Relaxed structures from a DFT study of a neutral In atom on Si's site in clean Si(111)-2×2 with adatoms

They can include metastable forms and reference structures, such as a clean host or a free molecule. Learned potentials proposed many of the starting structures, and made any amorphous part.

A slab (H12InSi122, net moment 1 μB), relaxed in r2SCAN+rVV10 with the first 36 atoms held:
135
Lattice="13.3149 0 0 6.6575 11.5311 0 0 0 27.5" pbc="T T F"
H 4.438 0 6
H 11.096 0 6
H 1.11 1.922 6
H 7.767 1.922 6
H 4.438 3.844 6
H 11.096 3.844 6
H 7.767 5.766 6
H 14.425 5.766 6
H 4.438 7.687 6
H 11.096 7.687 6
H 7.767 9.609 6
H 14.425 9.609 6
Si 4.438 0 7.49
Si 11.096 0 7.49
Si 1.11 1.922 7.49
Si 7.767 1.922 7.49
Si 4.438 3.844 7.49
Si 11.096 3.844 7.49
Si 7.767 5.766 7.49
Si 14.425 5.766 7.49
Si 4.438 7.687 7.49
Si 11.096 7.687 7.49
Si 7.767 9.609 7.49
Si 14.425 9.609 7.49
Si 0 0 8.275
Si 6.657 0 8.275
Si 3.329 1.922 8.275
Si 9.986 1.922 8.275
Si 6.658 3.844 8.275
Si 13.315 3.844 8.275
Si 3.329 5.766 8.275
Si 9.986 5.766 8.275
Si 6.657 7.687 8.275
Si 13.315 7.687 8.275
Si 9.986 9.609 8.275
Si 16.644 9.609 8.275
Si 13.317 0.013 10.627
Si 3.326 1.921 10.627
Si 9.988 1.919 10.617
Si 13.321 3.837 10.626
Si 6.659 3.851 10.606
Si 3.335 5.768 10.639
Si 9.979 5.768 10.606
Si 6.66 7.682 10.627
Si 13.317 7.689 10.627
Si 9.981 9.605 10.639
Si 16.631 9.614 10.627
Si 13.318 11.523 10.626
Si 8.876 3.844 11.31
Si 2.218 0.002 11.43
Si 8.873 0.004 11.435
Si 5.553 1.922 11.377
Si 12.204 1.927 11.435
Si 2.223 3.843 11.428
Si 5.556 5.766 11.436
Si 12.202 5.761 11.377
Si 8.873 7.681 11.436
Si 15.533 7.689 11.43
Si 12.204 9.606 11.428
Si 18.861 9.613 11.37
Si 5.52 1.889 13.718
Si 12.248 5.773 13.718
Si 18.857 9.618 13.708
Si 2.216 0.008 13.797
Si 12.255 1.918 13.806
Si 2.227 3.839 13.794
In 8.874 3.848 13.827
Si 5.532 5.798 13.807
Si 8.857 7.717 13.807
Si 15.529 7.694 13.797
Si 12.205 9.6 13.794
Si 15.512 11.486 13.806
Si 4.431 0.002 14.54
Si 4.464 3.818 14.535
Si 14.426 5.774 14.54
Si 11.105 7.652 14.535
Si 17.746 7.735 14.533
Si 7.729 9.639 14.533
Si 17.762 11.517 14.531
Si 7.656 1.787 14.602
Si 1.141 1.917 14.608
Si 11.267 3.872 14.603
Si 14.413 9.579 14.608
Si 7.691 5.898 14.681
Si 4.479 0.066 16.903
Si 7.667 1.889 16.93
Si 4.478 3.775 16.895
Si 11.173 3.913 16.93
Si 14.347 5.763 16.903
Si 11.135 7.618 16.895
Si 17.785 7.752 16.896
Si 7.695 9.614 16.896
Si 17.784 11.477 16.891
Si 1.122 1.943 16.987
Si 7.754 5.788 17.02
Si 14.4 9.609 16.986
Si 9.978 1.936 17.314
Si 3.328 5.761 17.331
Si 9.99 9.607 17.331
Si 13.322 0.021 17.769
Si 3.328 1.92 17.814
Si 6.658 3.848 17.807
Si 9.982 5.767 17.807
Si 6.652 7.697 17.816
Si 13.317 7.687 17.814
Si 16.622 9.613 17.769
Si 13.334 3.843 17.855
Si 13.306 11.514 17.855
Si 9.979 1.937 19.605
Si 16.632 5.762 19.618
Si 9.996 9.617 19.618
Si 13.305 -0.001 20.174
Si 3.485 1.935 20.22
Si 6.582 3.71 20.211
Si 10.14 5.765 20.211
Si 13.225 7.558 20.22
Si 6.64 7.719 20.212
Si 16.65 9.618 20.174
Si 6.563 0.123 20.251
Si 13.256 3.988 20.251
Si 8.925 3.76 20.728
Si 8.905 0.135 20.757
Si 12.075 1.965 20.757
Si 2.277 3.937 20.761
Si 5.419 5.737 20.76
Si 15.565 7.564 20.753
Si 8.966 7.785 20.76
Si 12.096 9.605 20.761
Si 8.969 11.443 20.753
Si 18.851 9.63 20.902
Si 5.545 1.932 21.356
Si 12.198 5.773 21.357
Si 9.973 1.945 22.037
Si 3.328 5.757 22.049
Si 9.994 9.606 22.05

A slab (H12InSi122, net moment 1 μB), relaxed in r2SCAN+rVV10 with the first 36 atoms held:
135
Lattice="13.3149 0 0 6.6575 11.5311 0 0 0 27.5" pbc="T T F"
H 4.438 0 6
H 11.096 0 6
H 1.11 1.922 6
H 7.767 1.922 6
H 4.438 3.844 6
H 11.096 3.844 6
H 7.767 5.766 6
H 14.425 5.766 6
H 4.438 7.687 6
H 11.096 7.687 6
H 7.767 9.609 6
H 14.425 9.609 6
Si 4.438 0 7.49
Si 11.096 0 7.49
Si 1.11 1.922 7.49
Si 7.767 1.922 7.49
Si 4.438 3.844 7.49
Si 11.096 3.844 7.49
Si 7.767 5.766 7.49
Si 14.425 5.766 7.49
Si 4.438 7.687 7.49
Si 11.096 7.687 7.49
Si 7.767 9.609 7.49
Si 14.425 9.609 7.49
Si 0 0 8.275
Si 6.657 0 8.275
Si 3.329 1.922 8.275
Si 9.986 1.922 8.275
Si 6.658 3.844 8.275
Si 13.315 3.844 8.275
Si 3.329 5.766 8.275
Si 9.986 5.766 8.275
Si 6.657 7.687 8.275
Si 13.315 7.687 8.275
Si 9.986 9.609 8.275
Si 16.644 9.609 8.275
Si 0.01 0.006 10.627
Si 3.312 1.922 10.607
Si 9.988 1.922 10.639
Si 13.325 3.838 10.627
Si 6.666 3.858 10.607
Si 9.976 5.76 10.627
Si 16.643 5.767 10.639
Si 6.657 7.676 10.627
Si 13.315 7.699 10.627
Si 9.985 9.608 10.639
Si 16.633 9.615 10.627
Si 13.323 11.517 10.607
Si 5.548 1.922 11.229
Si 2.224 0 11.439
Si 8.874 0.004 11.439
Si 12.211 1.922 11.429
Si 2.224 3.844 11.439
Si 8.874 3.84 11.439
Si 5.546 5.761 11.439
Si 12.205 5.766 11.367
Si 8.874 7.683 11.429
Si 15.531 7.692 11.429
Si 5.548 9.609 11.367
Si 12.203 9.614 11.439
In 5.548 1.921 13.716
Si 12.206 5.766 13.701
Si 5.548 9.609 13.701
Si 12.219 1.922 13.796
Si 8.916 3.858 13.811
Si 15.502 3.871 13.811
Si 5.54 5.807 13.811
Si 8.87 7.676 13.796
Si 15.527 7.7 13.795
Si 12.198 9.568 13.811
Si 8.844 11.505 13.811
Si 15.573 11.517 13.811
Si 11.143 3.88 14.538
Si 14.37 5.789 14.538
Si 11.104 7.628 14.538
Si 17.761 7.746 14.538
Si 7.712 9.587 14.537
Si 17.8 11.494 14.537
Si 1.116 1.922 14.609
Si 7.891 1.922 14.605
Si 4.377 3.95 14.605
Si 7.763 5.76 14.609
Si 14.421 9.615 14.608
Si 11.034 11.424 14.605
Si 4.456 0.033 16.941
Si 7.729 1.923 16.941
Si 4.457 3.812 16.94
Si 11.138 3.916 16.899
Si 14.34 5.769 16.9
Si 11.136 7.615 16.899
Si 17.792 7.762 16.899
Si 7.683 9.609 16.899
Si 17.796 11.46 16.899
Si 14.403 1.923 16.983
Si 7.776 5.785 16.983
Si 14.434 9.593 16.983
Si 10.01 1.922 17.355
Si 16.631 5.787 17.356
Si 9.974 9.589 17.356
Si 0.002 0.003 17.817
Si 3.306 1.923 17.781
Si 13.317 3.843 17.818
Si 6.668 3.864 17.781
Si 9.983 5.765 17.818
Si 6.657 7.685 17.818
Si 13.315 7.692 17.818
Si 16.64 9.612 17.818
Si 13.326 11.512 17.781
Si 9.996 1.928 19.644
Si 16.634 5.782 19.644
Si 9.978 9.604 19.644
Si 6.657 0.001 20.189
Si 3.326 1.925 20.189
Si 6.656 3.848 20.189
Si 13.23 3.976 20.224
Si 10.139 5.778 20.223
Si 13.242 7.553 20.224
Si 6.586 7.827 20.224
Si 16.797 9.605 20.223
Si 19.886 11.404 20.223
Si 8.979 0.1 20.769
Si 12.107 1.925 20.764
Si 8.977 3.751 20.77
Si 15.565 3.984 20.77
Si 5.411 5.809 20.77
Si 15.58 7.608 20.765
Si 8.924 7.774 20.764
Si 12.068 9.571 20.769
Si 8.907 11.397 20.77
Si 5.547 1.924 20.852
Si 18.862 9.612 21.35
Si 12.204 5.768 21.351
Si 10.026 1.925 22.082
Si 16.622 5.804 22.082
Si 9.964 9.577 22.082
